Relaxed structures: Fm-3m YSb(100) on P63mc CdS(11-20)

5 cells of YSb(100) on 2 of CdS(11-20), with [031] along [1-101]; the film is strained by +3.8% and −2.4% in the plane and +0.0% along its normal. The learned potential PET-MAD placed the film on the substrate, for up to three pairs of terminations. DFT then relaxed up to 6 Å on each side of the interface, with the rest of the substrate held and the rest of the film rigid, and the same atoms of each slab alone.

The interface (36 Cd, 36 S, 20 Sb and 20 Y atoms), relaxed in r2SCAN+rVV10:
112
Lattice="6.7608 7.1867 0 -6.7608 7.1867 0 0 0 43.2" pbc="T T F"
S 0.743 2.268 7.319
S -2.638 4.917 7.323
S 4.123 4.918 7.323
S 0.743 9.455 7.319
Cd -0.332 4.382 7.937
Cd -3.713 9.989 7.938
Cd 3.048 9.989 7.938
Cd -0.332 11.569 7.937
Cd -0.008 1.165 9.441
Cd -3.39 6.02 9.444
Cd 3.371 6.02 9.444
Cd -0.008 8.352 9.441
S 0.806 5.948 9.54
S -2.574 8.425 9.541
S 4.187 8.425 9.541
S 0.806 13.135 9.54
S 0.809 2.373 11.562
S -2.571 4.813 11.564
Cd -0.023 4.767 11.634
S 4.19 4.813 11.564
Cd -3.404 9.604 11.634
S 0.809 9.56 11.562
Cd 3.357 9.604 11.634
Cd -0.023 11.954 11.634
Cd 0.003 1.198 13.659
Cd -3.378 5.989 13.659
S 0.842 5.989 13.659
Cd 3.383 5.989 13.659
S -2.538 8.384 13.659
Cd 0.003 8.384 13.659
S 4.223 8.384 13.659
S 0.842 13.176 13.659
S 0.842 2.396 15.734
S -2.538 4.791 15.734
Cd 0.003 4.791 15.734
S 4.223 4.791 15.734
Cd -3.378 9.582 15.734
S 0.842 9.582 15.734
Cd 3.383 9.582 15.734
Cd 0.003 11.978 15.734
Cd 0.003 1.198 17.809
Cd -3.378 5.989 17.809
S 0.842 5.989 17.809
Cd 3.383 5.989 17.809
S -2.538 8.384 17.809
Cd 0.003 8.384 17.809
S 4.223 8.384 17.809
S 0.842 13.176 17.809
S -2.505 4.653 19.782
S 0.808 9.695 19.846
S 0.871 2.399 19.861
Cd 0.043 4.788 19.908
S 4.144 4.849 19.934
Cd 3.336 9.459 19.936
Cd -3.343 9.641 19.855
Cd -0.105 12.072 19.892
Cd -3.569 6.009 21.57
S 0.93 6.14 21.828
S 4.269 8.199 21.938
S -2.59 8.292 21.853
Cd -0.033 8.491 21.896
Cd -0.013 1.401 22.006
S 0.711 13.296 21.979
Cd 3.444 5.756 22.286
S 0.524 3.155 23.829
S -2.96 5.045 23.812
Cd -0.471 5.618 23.844
Cd -3.883 9.337 23.785
S -2.132 11.216 23.755
S 1.271 9.216 23.93
Cd 3.802 9.703 23.881
Cd 0.445 11.636 23.86
Sb -0.634 6.998 26.383
Sb -4.587 8.385 26.436
Y -2.002 10.185 26.42
Y 0.752 4.016 26.497
Y -3.283 5.568 26.483
Sb 3.317 5.754 26.522
Y 1.957 8.525 26.53
Sb -2.026 2.642 26.575
Y 6.071 7.074 26.719
Sb 0.71 11.534 26.658
Y -2.038 2.74 29.637
Sb 0.693 4.139 29.607
Sb -3.34 5.608 29.637
Y 3.378 5.623 29.601
Y -0.649 7.025 29.558
Y -4.659 8.49 29.593
Sb -1.989 9.935 29.572
Sb 6.115 7.081 29.685
Sb 2.006 8.51 29.651
Y 0.703 11.378 29.663
Sb -2.01 2.745 32.675
Y 0.696 4.18 32.749
Y -3.361 5.618 32.749
Sb 3.398 5.62 32.675
Sb -0.658 7.057 32.675
Y 6.104 7.055 32.749
Sb -4.715 8.494 32.675
Y 2.048 8.492 32.749
Y -2.009 9.93 32.749
Sb 0.694 11.369 32.675
Y -2.012 2.743 35.66
Y 3.396 5.617 35.66
Y -0.66 7.055 35.66
Y -4.716 8.492 35.66
Y 0.692 11.367 35.66
Sb 0.694 4.179 35.905
Sb -3.363 5.616 35.905
Sb 6.102 7.054 35.905
Sb 2.046 8.491 35.905
Sb -2.01 9.928 35.905

The strained slab of Fm-3m YSb(100) alone (20 Sb and 20 Y atoms), relaxed in r2SCAN+rVV10:
40
Lattice="6.7608 7.1867 0 -6.7608 7.1867 0 0 0 23.04" pbc="T T F"
Sb -2.009 2.738 6.782
Sb 3.4 5.613 6.782
Sb -0.657 7.05 6.782
Sb -4.713 8.487 6.782
Sb 0.695 11.362 6.782
Y 0.695 4.175 7.015
Y -3.361 5.613 7.015
Y 6.104 7.05 7.015
Y 2.047 8.487 7.015
Y -2.009 9.925 7.015
Y -2.008 2.736 9.929
Y 3.401 5.611 9.929
Y -0.656 7.048 9.929
Y -4.712 8.485 9.929
Y 0.697 11.36 9.929
Sb 0.697 4.173 10.016
Sb -3.36 5.611 10.016
Sb 6.105 7.048 10.016
Sb 2.049 8.486 10.016
Sb -2.008 9.923 10.016
Sb -2.007 2.734 13.023
Sb 3.401 5.609 13.023
Sb -0.655 7.046 13.023
Sb -4.712 8.483 13.023
Sb 0.697 11.358 13.023
Y 0.699 4.169 13.097
Y -3.358 5.607 13.097
Y 6.107 7.044 13.097
Y 2.051 8.481 13.097
Y -2.005 9.919 13.097
Y -2.009 2.732 16.007
Y 3.4 5.606 16.007
Y -0.657 7.044 16.007
Y -4.713 8.481 16.007
Y 0.695 11.356 16.007
Sb 0.697 4.168 16.253
Sb -3.359 5.605 16.253
Sb 6.106 7.043 16.253
Sb 2.049 8.48 16.253
Sb -2.007 9.917 16.253
